Relaxed structures from a DFT study of an adlayer of Cp on Si-terminated TiSi(210) (axes b < c < a)

They can include metastable forms and reference structures, such as a clean host or a free molecule. Learned potentials proposed many of the starting structures, and made any amorphous part.

A slab (C40H40Si64Ti64), relaxed in rev-vdW-DF2 with the first 72 atoms held:
208
Lattice="13.9654 0 0 -0.3216 13.9617 0 0 0 27.5" pbc="T T F"
Si 6.966 1.031 6
Si 13.211 1.752 6
Si 3.394 4.522 6
Si 9.639 5.242 6
Si -0.178 8.012 6
Si 6.067 8.733 6
Si 10.216 11.503 6
Si 2.496 12.223 6
Ti 4.547 0.161 6.142
Ti 8.825 2.804 6.142
Ti 0.975 3.652 6.142
Ti 5.253 6.295 6.142
Ti 11.369 7.142 6.142
Ti 1.682 9.785 6.142
Ti 7.797 10.633 6.142
Ti 12.075 13.275 6.142
Ti 1.365 0.478 6.636
Ti 5.644 3.121 6.636
Ti 11.759 3.969 6.636
Ti 2.072 6.612 6.636
Ti 8.187 7.459 6.636
Ti 12.466 10.102 6.636
Ti 4.616 10.95 6.636
Ti 8.894 13.593 6.636
Si 10.945 1.531 6.778
Si 3.225 2.251 6.778
Si 7.373 5.021 6.778
Si 13.618 5.742 6.778
Si 3.802 8.511 6.778
Si 10.047 9.232 6.778
Si 0.23 12.002 6.778
Si 6.475 12.723 6.778
Si 1.505 2.589 8.426
Si 7.75 3.309 8.426
Si 11.899 6.079 8.426
Si 4.179 6.8 8.426
Si 8.327 9.57 8.426
Si 0.607 10.29 8.426
Si 4.755 13.06 8.426
Si 11.001 13.781 8.426
Ti 6.936 0.871 8.568
Ti 13.052 1.719 8.568
Ti 3.365 4.362 8.568
Ti 9.48 5.209 8.568
Ti 13.758 7.852 8.568
Ti 5.908 8.7 8.568
Ti 10.186 11.343 8.568
Ti 2.336 12.19 8.568
Ti 3.755 1.188 9.062
Ti 9.87 2.036 9.062
Ti 0.183 4.679 9.062
Ti 6.298 5.526 9.062
Ti 10.577 8.169 9.062
Ti 2.727 9.017 9.062
Ti 7.005 11.66 9.062
Ti 13.12 12.507 9.062
Si 1.336 0.318 9.204
Si 5.484 3.088 9.204
Si 11.73 3.809 9.204
Si 1.913 6.579 9.204
Si 8.158 7.299 9.204
Si 12.306 10.069 9.204
Si 4.586 10.79 9.204
Si 8.735 13.559 9.204
Si 13.582 0.656 10.852
Si 5.862 1.377 10.852
Si 10.01 4.146 10.852
Si 2.29 4.867 10.852
Si 6.438 7.637 10.852
Si 12.683 8.357 10.852
Si 2.866 11.127 10.852
Si 9.112 11.848 10.852
Ti 1.431 2.46 11.008
Ti 7.623 3.24 11.03
Ti 11.82 5.952 11.02
Ti 4.031 6.733 11.031
Ti 8.252 9.443 11.042
Ti 4.689 12.921 11.019
Ti 10.874 13.694 11.044
Ti 0.484 10.209 11.054
Ti 8.031 0.167 11.393
Ti 12.304 2.788 11.392
Ti 4.422 3.629 11.424
Ti 5.188 9.777 11.411
Ti 11.268 10.629 11.432
Ti 1.583 13.251 11.428
Ti 8.711 6.251 11.468
Ti 0.887 7.143 11.454
Si 3.585 1.208 11.709
Si 9.915 1.864 11.745
Si 0.007 4.725 11.732
Si 6.277 5.364 11.668
Si 10.406 8.203 11.762
Si 2.78 8.861 11.784
Si 6.841 11.7 11.785
Si 13.144 12.335 11.77
Ti 13.52 0.52 13.342
Ti 5.754 1.29 13.309
Si 0.248 2.971 13.348
Ti 9.95 4.037 13.341
Ti 6.415 7.455 13.338
Si 8.182 2.101 13.435
Ti 2.142 4.705 13.408
Ti 12.601 8.29 13.353
Ti 2.833 11.014 13.39
Ti 9.005 11.745 13.357
Si 3.573 13.49 13.414
Si 4.594 5.629 13.494
Si 10.757 6.497 13.461
Si 7.138 9.942 13.525
Si 1.09 9.107 13.569
Si 11.43 12.623 13.555
Si 11.945 2.558 13.93
Si 4.446 3.312 13.942
Si 4.801 9.427 13.897
Si 7.408 13.689 13.871
Ti 6.864 4.232 13.989
Si 0.768 6.794 14.039
Si 11.108 10.278 13.966
Si 1.292 13.12 13.975
Si 8.506 6.152 14.085
Ti 2.401 1.742 14.266
Ti 10.239 0.652 14.435
Ti 12.76 5.111 14.431
Ti 5.484 12.035 14.414
Ti 13.64 11.148 14.484
Ti 9.178 8.637 14.585
Ti 3.25 7.485 14.701
H 1.383 4.312 15.503
H 7.934 3.393 15.591
C 1.76 3.313 15.76
H 3.021 11.059 15.833
H 13.831 2.095 15.892
H 3.409 13.702 15.925
C 0.939 2.159 16.018
H 10.22 4.852 16.048
H 11.452 7.28 15.958
H 7.005 9.91 16.141
C 3.958 11.566 16.064
C 3.063 3.02 16.25
C 7.13 3.81 16.247
C 11.277 5.057 16.22
C 11.907 6.335 16.209
C 4.155 12.963 16.161
H 5.675 2.107 16.319
H 13.063 8.79 16.308
H 1.629 9.658 16.315
H 8.378 12.691 16.259
C 8.936 0.938 16.435
H 7.921 1.319 16.445
H 3.89 3.71 16.372
H 5.009 5.481 16.377
C 7.892 9.369 16.404
C 13.382 9.822 16.4
C 0.756 10.28 16.428
H 11.045 12.631 16.447
C 9.03 13.546 16.361
C 4.305 6.296 16.534
H 7.228 7.217 16.523
C 5.162 10.945 16.49
C 10.435 13.515 16.471
C 11.222 0.878 16.613
C 1.766 1.165 16.585
C 10.089 1.74 16.583
C 12.26 4.116 16.625
C 13.245 6.169 16.615
C 4.655 7.66 16.64
C 8.004 7.971 16.563
H 5.655 8.058 16.581
C 9.17 9.948 16.582
H 9.398 11.007 16.567
C 12.543 10.954 16.57
C 0.743 11.679 16.612
C 5.473 13.209 16.597
C 3.069 1.699 16.729
H 10.065 2.813 16.723
C 2.906 6.201 16.734
H -0.006 6.965 16.747
H 5.304 9.893 16.658
H 11.47 10.923 16.679
C 13.364 12.104 16.684
H 1.621 12.302 16.727
H 6.236 0.219 16.79
H 12.259 1.155 16.772
C 6.144 2.935 16.844
H 12.101 3.068 16.821
H 2.334 5.29 16.805
C 6.095 11.956 16.804
H 13.03 13.126 16.835
H 1.43 0.2 16.942
C 13.457 4.809 16.894
C 9.352 7.684 16.851
C 3.482 8.404 16.918
C 10.079 8.893 16.853
C 2.404 7.5 16.976
H 9.751 6.711 17.099
H 11.123 8.987 17.12
H 3.917 1.218 17.202
H 8.313 5.457 17.215
H 3.426 9.455 17.162
H 7.077 11.787 17.231
H 0.384 4.371 17.319
C 7.512 4.733 17.288
H 1.401 7.769 17.278
C 5.865 3.386 18.123
C 6.722 4.502 18.4
H 5.112 2.982 18.801
H 6.74 5.068 19.331

A slab (C45H45Si64Ti64), relaxed in rev-vdW-DF2 with the first 72 atoms held:
218
Lattice="13.9654 0 0 -0.3216 13.9617 0 0 0 27.5" pbc="T T F"
Si 6.966 1.031 6
Si 13.211 1.752 6
Si 3.394 4.522 6
Si 9.639 5.242 6
Si -0.178 8.012 6
Si 6.067 8.733 6
Si 10.216 11.503 6
Si 2.496 12.223 6
Ti 4.547 0.161 6.142
Ti 8.825 2.804 6.142
Ti 0.975 3.652 6.142
Ti 5.253 6.295 6.142
Ti 11.369 7.142 6.142
Ti 1.682 9.785 6.142
Ti 7.797 10.633 6.142
Ti 12.075 13.275 6.142
Ti 1.365 0.478 6.636
Ti 5.644 3.121 6.636
Ti 11.759 3.969 6.636
Ti 2.072 6.612 6.636
Ti 8.187 7.459 6.636
Ti 12.466 10.102 6.636
Ti 4.616 10.95 6.636
Ti 8.894 13.593 6.636
Si 10.945 1.531 6.778
Si 3.225 2.251 6.778
Si 7.373 5.021 6.778
Si 13.618 5.742 6.778
Si 3.802 8.511 6.778
Si 10.047 9.232 6.778
Si 0.23 12.002 6.778
Si 6.475 12.723 6.778
Si 1.505 2.589 8.426
Si 7.75 3.309 8.426
Si 11.899 6.079 8.426
Si 4.179 6.8 8.426
Si 8.327 9.57 8.426
Si 0.607 10.29 8.426
Si 4.755 13.06 8.426
Si 11.001 13.781 8.426
Ti 6.936 0.871 8.568
Ti 13.052 1.719 8.568
Ti 3.365 4.362 8.568
Ti 9.48 5.209 8.568
Ti 13.758 7.852 8.568
Ti 5.908 8.7 8.568
Ti 10.186 11.343 8.568
Ti 2.336 12.19 8.568
Ti 3.755 1.188 9.062
Ti 9.87 2.036 9.062
Ti 0.183 4.679 9.062
Ti 6.298 5.526 9.062
Ti 10.577 8.169 9.062
Ti 2.727 9.017 9.062
Ti 7.005 11.66 9.062
Ti 13.12 12.507 9.062
Si 1.336 0.318 9.204
Si 5.484 3.088 9.204
Si 11.73 3.809 9.204
Si 1.913 6.579 9.204
Si 8.158 7.299 9.204
Si 12.306 10.069 9.204
Si 4.586 10.79 9.204
Si 8.735 13.559 9.204
Si 13.582 0.656 10.852
Si 5.862 1.377 10.852
Si 10.01 4.146 10.852
Si 2.29 4.867 10.852
Si 6.438 7.637 10.852
Si 12.683 8.357 10.852
Si 2.866 11.127 10.852
Si 9.112 11.848 10.852
Ti 1.451 2.446 11.015
Ti 7.611 3.252 11.017
Ti 11.841 5.942 11.008
Ti 4.051 6.726 11.037
Ti 8.252 9.43 11.036
Ti 0.459 10.237 11.025
Ti 4.672 12.938 11.034
Ti 10.858 13.716 11.026
Ti 8.768 6.293 11.349
Ti 8.005 0.133 11.445
Ti 12.291 2.758 11.438
Ti 4.46 3.661 11.404
Ti 5.138 9.739 11.444
Ti 0.847 7.108 11.465
Ti 1.573 13.237 11.48
Ti 11.24 10.592 11.576
Si 9.869 1.865 11.664
Si 0.025 4.668 11.668
Si 10.412 8.179 11.719
Si 2.716 8.854 11.677
Si 6.823 11.688 11.728
Si 13.105 12.348 11.691
Si 3.593 1.228 11.773
Si 6.34 5.367 11.763
Ti 10.034 3.96 13.308
Ti 2.145 4.887 13.337
Ti 2.838 11.017 13.348
Ti 13.563 0.533 13.352
Ti 5.737 1.355 13.387
Si 8.194 2.144 13.383
Si 0.379 3.014 13.439
Si 10.723 6.459 13.422
Ti 6.421 7.511 13.372
Ti 12.531 8.364 13.384
Si 1.05 9.161 13.436
Si 7.163 10.042 13.439
Ti 8.973 11.848 13.364
Si 4.632 5.612 13.549
Si 11.42 12.667 13.459
Si 3.612 13.502 13.542
Si 8.34 5.787 13.702
Si 4.103 3.286 13.882
Si 12.096 2.7 13.997
Ti 12.839 5.213 14.008
Ti 3.28 7.699 14.044
Si 4.912 9.641 14.027
Ti -0.234 11.243 14.028
Si 7.576 13.829 14.033
Ti 10.375 0.797 14.092
Si 0.76 6.921 14.061
Ti 9.135 8.497 14.145
Si 1.368 13.155 14.105
Ti 6.702 3.994 14.378
Si 11.028 10.388 14.481
Ti 5.626 12.15 14.511
Ti 2.231 1.687 14.634
H 6.715 6.938 15.547
C 7.644 7.519 15.667
H 10.088 2.195 15.787
H 13.191 10.286 15.819
H 5.456 1.723 15.892
H 13.753 4.902 15.919
H 12.528 1.176 16.004
H 8.097 1.746 15.969
H 9.273 5.959 16.01
C 8.959 6.994 15.96
H 3.062 8.487 16.001
C 7.673 8.892 16
H 6.819 9.547 15.969
C 6.064 2.602 16.085
H 11.918 12.039 16.126
H 9.438 12.831 16.124
C 7.472 2.607 16.15
C 0.19 10.697 16.193
H 4.585 0.259 16.331
H 13.843 2.996 16.264
C 12.786 5.353 16.256
C 3.438 7.474 16.296
H 1.186 8.705 16.252
C 11.126 11.291 16.313
H 3.118 11.797 16.295
C 10.345 1.338 16.447
C 0.811 2.47 16.413
C 5.602 3.91 16.443
C 9.774 8.071 16.37
C 8.966 9.232 16.402
C 4.182 12.01 16.378
C 4.795 13.289 16.418
H 0.153 0.34 16.456
C 0.943 1.071 16.529
C 7.904 3.898 16.508
C 2.083 3.053 16.608
H 2.31 4.117 16.611
H 4.581 4.254 16.578
C 5.198 11.048 16.599
C 6.182 13.119 16.647
C 11.728 1.026 16.715
H 8.94 4.183 16.685
C 6.747 4.697 16.697
H 1.492 6.383 16.719
H 10.811 7.985 16.669
C 1.11 9.697 16.675
H 9.232 10.22 16.729
C 6.435 11.732 16.745
C 9.941 12.092 16.747
C 2.291 0.773 16.835
H 11.598 3.486 16.77
H 13.557 7.419 16.805
H 5.011 9.991 16.759
H 6.922 13.9 16.797
C 2.997 1.999 16.886
H 7.409 11.302 16.946
C 11.821 4.53 16.973
C 2.524 6.574 16.995
C 12.88 6.594 17.014
H 5.508 8.121 16.959
H 6.719 5.715 17.063
C 4.637 7.498 17.123
H 2.341 13.744 17.066
H 4.023 2.13 17.203
C 0.252 11.781 17.152
H 13.551 12.635 17.195
C 11.471 10.5 17.539
H 12.282 9.779 17.617
C 9.673 1.203 17.722
C 1.756 10.177 17.798
H 8.633 1.428 17.941
C 11.866 0.646 18.046
C 11.307 5.27 18.021
C 3.17 6.039 18.09
C 11.975 6.539 18.056
C 1.232 11.481 18.084
C 9.706 11.862 18.07
C 4.479 6.623 18.176
H 2.518 9.649 18.372
H 12.787 0.334 18.537
C 10.649 10.877 18.556
C 10.597 0.785 18.67
H 10.551 4.929 18.728
H 8.932 12.337 18.669
H 2.751 5.311 18.785
H 11.792 7.33 18.784
H 5.216 6.409 18.95
H 1.531 12.117 18.919
H 10.691 10.498 19.577
H 10.383 0.583 19.718

A slab (C45H45Si64Ti64), relaxed in rev-vdW-DF2 with the first 72 atoms held:
218
Lattice="13.9654 0 0 -0.3216 13.9617 0 0 0 27.5" pbc="T T F"
Si 6.966 1.031 6
Si 13.211 1.752 6
Si 3.394 4.522 6
Si 9.639 5.242 6
Si -0.178 8.012 6
Si 6.067 8.733 6
Si 10.216 11.503 6
Si 2.496 12.223 6
Ti 4.547 0.161 6.142
Ti 8.825 2.804 6.142
Ti 0.975 3.652 6.142
Ti 5.253 6.295 6.142
Ti 11.369 7.142 6.142
Ti 1.682 9.785 6.142
Ti 7.797 10.633 6.142
Ti 12.075 13.275 6.142
Ti 1.365 0.478 6.636
Ti 5.644 3.121 6.636
Ti 11.759 3.969 6.636
Ti 2.072 6.612 6.636
Ti 8.187 7.459 6.636
Ti 12.466 10.102 6.636
Ti 4.616 10.95 6.636
Ti 8.894 13.593 6.636
Si 10.945 1.531 6.778
Si 3.225 2.251 6.778
Si 7.373 5.021 6.778
Si 13.618 5.742 6.778
Si 3.802 8.511 6.778
Si 10.047 9.232 6.778
Si 0.23 12.002 6.778
Si 6.475 12.723 6.778
Si 1.505 2.589 8.426
Si 7.75 3.309 8.426
Si 11.899 6.079 8.426
Si 4.179 6.8 8.426
Si 8.327 9.57 8.426
Si 0.607 10.29 8.426
Si 4.755 13.06 8.426
Si 11.001 13.781 8.426
Ti 6.936 0.871 8.568
Ti 13.052 1.719 8.568
Ti 3.365 4.362 8.568
Ti 9.48 5.209 8.568
Ti 13.758 7.852 8.568
Ti 5.908 8.7 8.568
Ti 10.186 11.343 8.568
Ti 2.336 12.19 8.568
Ti 3.755 1.188 9.062
Ti 9.87 2.036 9.062
Ti 0.183 4.679 9.062
Ti 6.298 5.526 9.062
Ti 10.577 8.169 9.062
Ti 2.727 9.017 9.062
Ti 7.005 11.66 9.062
Ti 13.12 12.507 9.062
Si 1.336 0.318 9.204
Si 5.484 3.088 9.204
Si 11.73 3.809 9.204
Si 1.913 6.579 9.204
Si 8.158 7.299 9.204
Si 12.306 10.069 9.204
Si 4.586 10.79 9.204
Si 8.735 13.559 9.204
Si 13.582 0.656 10.852
Si 5.862 1.377 10.852
Si 10.01 4.146 10.852
Si 2.29 4.867 10.852
Si 6.438 7.637 10.852
Si 12.683 8.357 10.852
Si 2.866 11.127 10.852
Si 9.112 11.848 10.852
Ti 1.448 2.45 11.005
Ti 7.609 3.243 11.035
Ti 11.849 5.921 10.999
Ti 4.029 6.743 11.018
Ti 8.264 9.441 11.04
Ti 0.476 10.23 11.045
Ti 4.685 12.926 11.014
Ti 10.871 13.693 11.052
Ti 8.028 0.168 11.396
Ti 12.297 2.77 11.443
Ti 4.418 3.625 11.442
Ti 0.868 7.133 11.426
Ti 5.176 9.775 11.389
Ti 1.587 13.238 11.414
Ti 8.692 6.25 11.5
Ti 11.237 10.59 11.512
Si 10.428 8.143 11.606
Si 3.588 1.201 11.728
Si 9.899 1.865 11.714
Si 0.022 4.686 11.68
Si 6.266 5.36 11.678
Si 6.836 11.698 11.749
Si 2.772 8.856 11.767
Si 13.111 12.336 11.761
Ti 5.737 1.366 13.333
Ti 10.03 3.982 13.337
Ti 12.496 8.449 13.345
Ti 13.585 0.522 13.373
Si 8.189 2.134 13.434
Si 0.349 3.002 13.378
Ti 2.118 4.865 13.367
Si 4.59 5.642 13.445
Si 10.814 6.484 13.377
Ti 6.443 7.464 13.408
Si 7.118 9.988 13.449
Ti 2.832 11.02 13.358
Ti 9.005 11.758 13.367
Si 1.043 9.159 13.471
Si 3.653 13.48 13.455
Si 11.43 12.607 13.577
Ti 9.319 8.703 13.765
Si 0.573 6.9 13.949
Si 4.761 9.437 13.875
Si 1.401 13.103 13.932
Si 7.412 13.719 13.863
Si 12.064 2.639 14.038
Si 4.277 3.351 14.023
Ti 6.739 4.159 14.024
Ti 12.785 5.086 14.126
Si 8.573 6.014 14.055
Ti 10.358 0.763 14.333
Ti 2.35 1.656 14.341
Ti -0.229 11.239 14.269
Ti 5.556 11.968 14.436
Ti 3.093 7.494 14.476
Si 11.098 10.375 14.683
H 13.183 12.601 15.615
H 0.162 9.884 15.72
H 7.864 3.687 15.817
H 13.827 0.739 15.854
H 0.37 3.353 15.95
C 8.499 6.508 15.946
C 7.081 6.947 15.876
C 7.079 8.336 15.869
H 6.214 8.971 15.934
C 0.843 1.191 16.02
H 6.152 1.6 15.956
H 1.857 5.142 16.047
H 11.969 6.9 16.029
C 8.422 8.825 16.012
H 4.6 0.069 16.128
C 1.104 2.584 16.122
H 6.243 6.289 16.055
C 9.28 7.739 16.064
H 2.981 11.641 16.105
H 0.065 5.301 16.179
C 2.394 6.07 16.221
H 8.705 9.854 16.19
C 4.052 11.817 16.229
C 9.083 1.036 16.296
H 8.033 1.298 16.309
H 10.335 7.782 16.293
H 8.785 12.759 16.266
C 4.719 13.068 16.306
C 9.331 13.695 16.306
C 2.038 0.499 16.387
C 10.129 1.979 16.407
C 6.884 3.706 16.357
H 4.505 5.361 16.37
C 3.79 6.181 16.409
C 1.806 7.352 16.45
C 0.316 10.727 16.436
C 13.657 12.025 16.442
C 10.733 13.84 16.439
C 11.346 1.26 16.51
C 2.444 2.755 16.525
H 10.032 3.06 16.483
C 13.033 5.008 16.514
H 8.79 5.636 16.531
C 11.957 5.944 16.545
H 0.742 7.566 16.522
C 5.023 10.819 16.493
H 4.795 9.773 16.613
C 6.078 12.837 16.621
H 11.443 13.034 16.558
H 1.811 13.395 16.558
C 3.01 1.477 16.682
H 12.309 1.716 16.706
C 6.249 2.428 16.663
C 4.074 7.527 16.715
C 2.86 8.259 16.717
C 6.274 11.442 16.719
H 2.965 3.675 16.76
C 11.122 10.435 16.76
H 11.879 11.24 16.849
H 6.813 13.603 16.828
H 12.581 8.689 16.94
H 2.745 9.315 16.934
H 5.051 7.898 16.994
H 7.2 10.942 16.987
H 4.004 1.331 17.064
C 11.737 9.223 17.367
C 12.8 4.065 17.575
C 6.827 4.443 17.612
C 11.076 5.551 17.574
C 10.041 10.775 17.728
H 9.424 11.666 17.695
C -0.259 12.533 17.748
H 7.261 5.414 17.823
C 0.706 10.46 17.769
H 13.459 3.254 17.873
H 10.199 6.096 17.911
C 5.801 2.435 17.97
H 1.097 9.519 18.142
H 13.36 13.513 18.065
C 11.605 4.404 18.205
H 5.29 1.628 18.494
C 11.12 8.928 18.548
C 6.153 3.691 18.553
C 0.362 11.563 18.563
C 10.081 9.903 18.78
H 11.147 3.869 19.036
H 11.383 8.108 19.216
H 5.939 3.997 19.576
H 0.544 11.655 19.632
H 9.453 9.954 19.669

A slab (C45H45Si64Ti64), relaxed in rev-vdW-DF2 with the first 72 atoms held:
218
Lattice="13.9654 0 0 -0.3216 13.9617 0 0 0 27.5" pbc="T T F"
Si 6.966 1.031 6
Si 13.211 1.752 6
Si 3.394 4.522 6
Si 9.639 5.242 6
Si -0.178 8.012 6
Si 6.067 8.733 6
Si 10.216 11.503 6
Si 2.496 12.223 6
Ti 4.547 0.161 6.142
Ti 8.825 2.804 6.142
Ti 0.975 3.652 6.142
Ti 5.253 6.295 6.142
Ti 11.369 7.142 6.142
Ti 1.682 9.785 6.142
Ti 7.797 10.633 6.142
Ti 12.075 13.275 6.142
Ti 1.365 0.478 6.636
Ti 5.644 3.121 6.636
Ti 11.759 3.969 6.636
Ti 2.072 6.612 6.636
Ti 8.187 7.459 6.636
Ti 12.466 10.102 6.636
Ti 4.616 10.95 6.636
Ti 8.894 13.593 6.636
Si 10.945 1.531 6.778
Si 3.225 2.251 6.778
Si 7.373 5.021 6.778
Si 13.618 5.742 6.778
Si 3.802 8.511 6.778
Si 10.047 9.232 6.778
Si 0.23 12.002 6.778
Si 6.475 12.723 6.778
Si 1.505 2.589 8.426
Si 7.75 3.309 8.426
Si 11.899 6.079 8.426
Si 4.179 6.8 8.426
Si 8.327 9.57 8.426
Si 0.607 10.29 8.426
Si 4.755 13.06 8.426
Si 11.001 13.781 8.426
Ti 6.936 0.871 8.568
Ti 13.052 1.719 8.568
Ti 3.365 4.362 8.568
Ti 9.48 5.209 8.568
Ti 13.758 7.852 8.568
Ti 5.908 8.7 8.568
Ti 10.186 11.343 8.568
Ti 2.336 12.19 8.568
Ti 3.755 1.188 9.062
Ti 9.87 2.036 9.062
Ti 0.183 4.679 9.062
Ti 6.298 5.526 9.062
Ti 10.577 8.169 9.062
Ti 2.727 9.017 9.062
Ti 7.005 11.66 9.062
Ti 13.12 12.507 9.062
Si 1.336 0.318 9.204
Si 5.484 3.088 9.204
Si 11.73 3.809 9.204
Si 1.913 6.579 9.204
Si 8.158 7.299 9.204
Si 12.306 10.069 9.204
Si 4.586 10.79 9.204
Si 8.735 13.559 9.204
Si 13.582 0.656 10.852
Si 5.862 1.377 10.852
Si 10.01 4.146 10.852
Si 2.29 4.867 10.852
Si 6.438 7.637 10.852
Si 12.683 8.357 10.852
Si 2.866 11.127 10.852
Si 9.112 11.848 10.852
Ti 1.451 2.445 10.993
Ti 7.601 3.258 11.032
Ti 11.846 5.923 11.011
Ti 4.022 6.753 11.037
Ti 0.454 10.249 11.014
Ti 4.687 12.929 11.029
Ti 10.868 13.7 11.046
Ti 8.265 9.439 11.057
Ti 8.034 0.172 11.381
Ti 12.289 2.762 11.441
Ti 4.42 3.629 11.431
Ti 5.144 9.752 11.436
Ti 1.585 13.235 11.439
Ti 8.693 6.251 11.522
Ti 0.854 7.104 11.469
Ti 11.239 10.583 11.5
Si 10.431 8.139 11.618
Si 3.597 1.198 11.732
Si 9.885 1.878 11.694
Si 0.023 4.682 11.671
Si 6.266 5.374 11.698
Si 2.701 8.875 11.655
Si 13.109 12.341 11.734
Si 6.841 11.696 11.756
Ti 13.563 0.537 13.346
Ti 5.731 1.387 13.332
Ti 10.003 4.003 13.339
Ti 2.142 4.87 13.344
Ti 2.831 11.025 13.34
Si 8.184 2.143 13.416
Si 0.348 3.006 13.352
Si 10.8 6.482 13.411
Ti 6.435 7.518 13.434
Ti 12.509 8.411 13.357
Si 1.001 9.171 13.373
Ti 9.03 11.794 13.376
Si 4.604 5.679 13.505
Si 7.173 10.032 13.502
Si 11.471 12.584 13.523
Si 3.664 13.493 13.508
Ti 9.343 8.718 13.795
Si 7.328 13.687 13.787
Si 12.07 2.688 14.028
Si 4.309 3.367 13.985
Ti 6.768 4.136 14.037
Ti 3.197 7.754 13.96
Si 4.892 9.623 14.002
Si 1.411 13.195 13.984
Ti 12.835 5.137 14.071
Si 8.55 6.054 14.131
Si 0.717 6.901 14.133
Ti 10.415 0.76 14.165
Ti -0.167 11.284 14.196
Ti 2.375 1.742 14.317
Ti 5.54 12.052 14.628
Si 11.151 10.377 14.676
H 0.181 9.949 15.713
H 13.12 12.581 15.655
H 2.621 9.17 15.826
H 0.277 3.392 15.882
C 9.076 0.914 16.049
H 8.021 1.159 16.027
H 7.6 4.541 15.953
C 8.516 6.685 16.021
H 8.804 12.63 16.008
C 9.343 13.576 16.044
H 0.118 0.745 16.136
C 1.11 2.74 16.071
C 7.08 7.042 16.081
H 12.057 7.068 16.124
C 9.234 7.962 16.083
C 2.543 8.125 16.145
C 6.98 8.416 16.077
C 8.303 8.991 16.077
C 1.027 1.337 16.186
C 10.111 1.865 16.241
H 0.014 5.267 16.157
H 6.07 8.978 16.223
H 8.538 10.037 16.205
H 10.008 2.944 16.34
C 2.445 3.138 16.28
H 2.799 4.166 16.342
H 4.885 5.04 16.329
H 6.287 6.34 16.304
H 10.293 8.061 16.299
C 0.479 10.824 16.336
H 2.961 12.026 16.282
C 10.734 13.74 16.266
H 4.84 0.327 16.362
C 11.328 1.153 16.393
C 6.841 3.881 16.413
C 12.937 5.031 16.416
C -0.208 12.09 16.418
C 4.035 12.096 16.433
H 11.445 12.944 16.416
C 2.329 0.85 16.496
C 3.205 1.961 16.532
C 4.839 13.268 16.497
H 12.281 1.603 16.637
H 8.891 5.852 16.625
C 11.984 6.088 16.586
H 4.673 7.604 16.619
H 0.326 7.974 16.561
C 3.616 7.383 16.713
C 1.32 7.556 16.676
C 4.874 10.986 16.697
H 4.256 1.975 16.795
C 5.53 4.335 16.847
H 4.519 9.967 16.828
C 11.207 10.49 16.753
H 11.974 11.286 16.833
C 6.163 12.874 16.802
H 2.244 13.792 16.765
C 6.191 11.466 16.912
H 12.731 8.82 17.038
H 6.986 13.546 17.005
H 7.053 10.871 17.194
C 12.608 4.03 17.406
C 11.843 9.316 17.41
C 7.317 3.016 17.464
H 8.323 2.637 17.571
H 13.187 3.139 17.632
C 11.093 5.716 17.601
C 3.066 6.408 17.567
C 1.661 6.524 17.554
C 1.122 10.629 17.588
H 9.45 11.697 17.616
C 10.107 10.837 17.699
C 0.026 12.636 17.685
H 1.679 9.745 17.883
C 5.221 3.697 18.043
H 10.305 6.339 18.017
C 11.483 4.449 18.104
H 0.962 5.916 18.125
H 13.623 13.591 18.053
H 3.644 5.724 18.182
C 6.326 2.886 18.426
C 0.841 11.729 18.404
H 4.281 3.77 18.586
C 11.223 9.05 18.596
C 10.152 10.001 18.777
H 10.99 3.906 18.91
H 6.396 2.293 19.336
H 11.511 8.273 19.302
H 1.206 11.875 19.418
H 9.503 10.058 19.651
